Relaxed point defects in Ti2W3N5 (Cm)

Each is one defect in a periodic cell, named by the atoms that it adds and removes. Nearby atoms may have rearranged, and its site needn't be the most stable one. Unless it was free, the lattice is the bulk crystal's, which may come from another functional.

One N vacancy (N59Ti24W36), relaxed in r2SCAN:
119
Lattice="7.4796 2.8529 0.0007 3.7398 9.985 0.0004 6.0046 19.97 18.5026" pbc="T T T"
Ti 3.765 4.278 0.014
Ti 7.506 5.706 0.014
Ti 3.764 7.133 0.011
Ti 7.504 8.557 0.016
Ti 3.764 9.988 0.015
Ti 7.506 11.413 0.016
N 4.26 5.707 1.56
N 7.999 7.131 1.56
N 4.26 8.558 1.56
N 8.001 9.986 1.557
N 4.259 11.412 1.56
N 7.999 12.84 1.561
W 2.092 2.853 1.877
W 5.832 4.281 1.877
W 2.093 5.706 1.874
W 5.831 7.132 1.876
W 5.833 9.985 1.877
W 9.573 11.412 1.875
N 2.583 4.279 3.385
N 6.323 5.707 3.386
N 2.583 7.132 3.385
N 6.323 8.558 3.386
N 6.323 11.412 3.386
N 10.064 12.839 3.386
Ti 4.208 5.706 3.695
Ti 7.948 7.132 3.695
Ti 4.208 8.559 3.694
Ti 7.949 9.985 3.694
Ti 4.208 11.412 3.695
Ti 7.948 12.838 3.695
N 4.705 7.133 5.258
N 8.445 8.558 5.257
N 4.705 9.985 5.257
N 8.445 11.412 5.257
N 4.704 12.838 5.258
N 8.445 14.264 5.259
W 2.533 7.132 5.567
W 6.272 8.559 5.567
W 6.272 11.412 5.567
W 10.012 12.838 5.568
W 6.272 14.264 5.567
W 10.012 15.691 5.569
N 3.027 8.559 7.08
N 6.766 9.985 7.079
N 6.766 12.837 7.082
N 10.506 14.265 7.083
N 6.767 15.69 7.08
N 10.505 17.118 7.082
Ti 4.65 9.985 7.381
Ti 8.391 11.411 7.381
Ti 4.65 12.838 7.382
Ti 8.39 14.263 7.382
Ti 8.389 17.117 7.382
Ti 12.131 18.543 7.381
N 5.148 11.411 8.952
N 8.891 12.837 8.953
N 5.151 14.264 8.953
N 8.89 15.69 8.955
N 8.887 18.543 8.953
N 12.634 19.97 8.95
W 6.715 12.835 9.258
W 10.457 14.265 9.258
W 6.716 15.69 9.257
W 10.455 17.12 9.258
W 6.717 18.542 9.256
W 10.457 19.97 9.252
N 7.213 14.261 10.785
N 10.954 15.694 10.784
N 7.21 17.116 10.785
N 10.947 18.554 10.768
N 7.213 19.969 10.783
N 10.948 21.386 10.77
Ti 5.09 14.264 11.063
Ti 8.829 15.691 11.064
Ti 8.835 18.545 11.066
Ti 12.564 19.969 11.067
Ti 8.835 21.395 11.066
Ti 12.57 22.821 11.065
N 9.324 17.114 12.646
N 9.322 22.826 12.645
N 13.075 24.248 12.643
N 5.593 15.691 12.652
N 9.344 19.97 12.661
N 13.075 21.396 12.65
W 7.165 17.115 12.927
W 10.922 18.556 12.949
W 7.175 19.97 12.927
W 10.908 24.252 12.927
W 14.651 25.675 12.926
W 10.922 21.383 12.952
N 7.724 18.528 14.476
N 7.706 21.397 14.47
N 11.455 22.818 14.477
N 11.466 25.687 14.5
N 15.198 27.112 14.477
W 9.369 19.968 14.79
W 13.021 21.37 14.779
W 9.314 22.817 14.787
W 13.052 24.25 14.795
W 9.278 25.703 14.78
W 13.055 27.111 14.785
N 9.794 27.104 16.335
N 9.811 21.388 16.356
N 13.554 22.827 16.369
N 9.813 24.24 16.368
N 13.556 25.68 16.356
N 13.553 28.539 16.36
W 7.673 21.392 16.684
W 11.413 22.815 16.685
W 11.409 25.679 16.681
W 15.155 27.112 16.685
W 11.411 28.53 16.679
W 15.143 29.956 16.673
N 8.142 22.822 18.184
N 11.883 24.253 18.184
N 11.884 27.101 18.185
N 15.635 28.513 18.192
N 11.884 29.954 18.185
N 15.635 31.399 18.192
